Relaxed crystal structures

CsRbTeO3 (P-3m1), relaxed in r2SCAN+rVV10:
{"group": "P-3m1", "cell": {"a": 6.522, "c": 7.664}, "sites": [["Cs", "2d", "1/3", "2/3", 0.1374], ["Rb", "1a", 0, 0, 0], ["Rb", "1b", 0, 0, 0.5], ["Te", "2d", "1/3", "2/3", 0.6532], ["O", "6i", 0.1871, 0.8129, 0.764]]}

Rb2W3Mo3Te6 (P-6), relaxed in r2SCAN+rVV10:
{"group": "P-6", "cell": {"a": 9.89, "c": 4.572}, "sites": [["Rb", "1e", "2/3", "1/3", 0], ["Rb", "1d", "1/3", "2/3", 0.5], ["Mo", "3j", 0.167, 0.1408, 0], ["W", "3k", 0.8355, 0.8612, 0.5], ["Te", "3j", 0.2999, 0.9446, 0], ["Te", "3k", 0.6985, 0.0555, 0.5]]}

RbW3Te3 (P63/m), no spin, relaxed in r2SCAN+rVV10:
{"group": "P6_3/m", "cell": {"a": 9.925, "c": 4.553}, "sites": [["Rb", "2d", "2/3", "1/3", 0.25], ["W", "6h", 0.1653, 0.1398, 0.25], ["Te", "6h", 0.3025, 0.9451, 0.25]]}

RbCo2TeO6 (P312), relaxed in r2SCAN+rVV10:
{"group": "P312", "cell": {"a": 5.108, "c": 6.646}, "sites": [["Te", "1a", 0, 0, 0], ["Co", "1c", "1/3", "2/3", 0], ["Co", "1e", "2/3", "1/3", 0], ["Rb", "1f", "2/3", "1/3", 0.5], ["O", "6l", 0.315, 0.3374, 0.1528]]}

RbCo2TeO6 (Ama2), relaxed in r2SCAN+rVV10:
{"group": "Ama2", "cell": {"a": 13.397, "b": 5.13, "c": 8.839}, "sites": [["Te", "4a", 0, 0, 0], ["Co", "4a", 0, 0, 0.3329], ["Co", "4a", 0, 0, 0.6672], ["Rb", "4b", 0.25, 0.3737, 0.0038], ["O", "8c", 0.076, 0.1464, 0.1681], ["O", "8c", 0.0751, 0.6741, 0.9887], ["O", "8c", 0.0757, 0.1802, 0.8423]]}

RbCo2TeO6 (C2), relaxed in r2SCAN+rVV10:
{"group": "C2", "cell": {"a": 5.13, "b": 8.839, "c": 6.827, "beta": 100.97}, "sites": [["Te", "2a", 0, 0, 0], ["Co", "2a", 0, 0.3329, 0], ["Co", "2a", 0, 0.6672, 0], ["Rb", "2b", 0, 0.5039, 0.5], ["O", "4c", 0.1848, 0.1682, 0.152], ["O", "4c", 0.7122, 0.9888, 0.1502], ["O", "4c", 0.2185, 0.8423, 0.1513]]}

RbCo2TeO6 (R3), relaxed in r2SCAN+rVV10:
{"group": "R3", "cell": {"a": 5.128, "c": 19.746}, "sites": [["Co", "3a", 0, 0, 0.3241], ["Co", "3a", 0, 0, 0.6666], ["Te", "3a", 0, 0, 0.0982], ["Rb", "3a", 0, 0, 0.8678], ["O", "9b", 0.344, 0.0157, 0.0603], ["O", "9b", 0.6068, 0.0164, 0.9514]]}
